Relaxed surfaces of CaBa2Te3 (P-3m1)

Miller indices refer to the conventional cell with roughly a = 4.8 Å, c = 11.8 Å. A slab's termination, or an adsorbate's site, needn't be the most stable one. Unless it was free, the lattice is the bulk crystal's, which may come from another functional.

A (01-12) slab (10 Ba, 5 Ca and 15 Te atoms), relaxed in r2SCAN+rVV10:
30
Lattice="4.7968 0 0 0 14.4345 0 0 0 29.6832" pbc="T T F"
Te 0 4.796 7.916
Ba 2.398 7.328 7.935
Te 0 9.899 7.926
Ba 2.398 2.279 8.113
Te 0 14.229 8.217
Ca 2.398 12.077 8.331
Ba 0 4.697 11.421
Te 2.398 7.21 11.357
Ba 0 9.722 11.382
Te 2.398 12.243 11.437
Ca 0 0.007 11.464
Te 2.398 2.193 11.563
Te 0 0.203 14.747
Ca 2.398 2.391 14.842
Ba 2.398 7.09 14.825
Te 0 9.608 14.842
Te 0 4.579 14.937
Ba 2.398 12.126 14.859
Te 2.398 2.589 18.12
Ca 0 4.775 18.219
Te 2.398 6.974 18.246
Ba 0 0.085 18.262
Ba 0 9.495 18.301
Te 2.398 12.006 18.326
Ca 2.398 7.139 21.352
Te 0 4.987 21.466
Ba 2.398 2.503 21.57
Ba 2.398 11.888 21.748
Te 0 9.318 21.758
Te 0 14.421 21.767

A (01-13) slab (20 Ba, 10 Ca and 30 Te atoms), relaxed in r2SCAN+rVV10:
60
Lattice="9.5935 0 0 -2.3984 17.1651 0 0 0 30.0832" pbc="T T F"
Te -0.049 14.789 8.18
Te 4.847 14.793 8.179
Ca 7.197 16.55 8.272
Ba 7.193 12.326 8.694
Ba 2.402 12.452 8.681
Te 0.029 9.912 9.151
Te 4.77 9.903 9.152
Ba 2.388 7.543 9.889
Ba 7.208 7.555 9.882
Te -0.003 5.135 10.521
Te 4.803 5.2 10.519
Te 0.002 0.938 10.965
Ca 2.466 3.162 11.115
Ca 7.131 3.161 11.118
Te 4.798 1.005 11.212
Ba 0.078 15.591 11.541
Ba 4.721 15.592 11.541
Te 7.196 13.117 12.045
Te 2.4 13.082 12.094
Ba -0.006 10.631 12.559
Ba 4.805 10.628 12.555
Te 2.398 8.197 13.269
Te 7.197 8.195 13.268
Ca 0.003 6.047 13.659
Ca 4.795 6.053 13.664
Te 2.386 3.889 14.119
Te 7.209 3.891 14.122
Ba 0 1.398 14.559
Ba 4.797 1.415 14.631
Te 0 16.123 15.042
Te 4.797 16.123 15.042
Ba 2.399 13.682 15.524
Ba 7.195 13.666 15.452
Te 0.013 11.191 15.964
Te 4.783 11.189 15.962
Ca 2.396 9.033 16.424
Ca 7.197 9.028 16.419
Te 0.001 6.883 16.814
Te 4.795 6.885 16.815
Ba 2.405 4.449 17.524
Ba 7.187 4.453 17.528
Te -0.001 1.998 17.989
Te 4.796 1.964 18.038
Ba -0.078 16.654 18.542
Ba 4.873 16.653 18.542
Te 7.194 14.075 18.871
Ca -0.068 11.918 18.968
Ca 4.861 11.919 18.965
Te 2.396 14.142 19.118
Te 2.401 9.945 19.562
Te 7.189 9.88 19.564
Ba 0.011 7.537 20.194
Ba 4.784 7.525 20.201
Te 2.369 5.168 20.933
Te 7.222 5.177 20.932
Ba -0.003 2.628 21.402
Ba 4.799 2.754 21.389
Ca 2.396 15.695 21.811
Te 2.447 0.291 21.903
Te 7.145 0.287 21.904
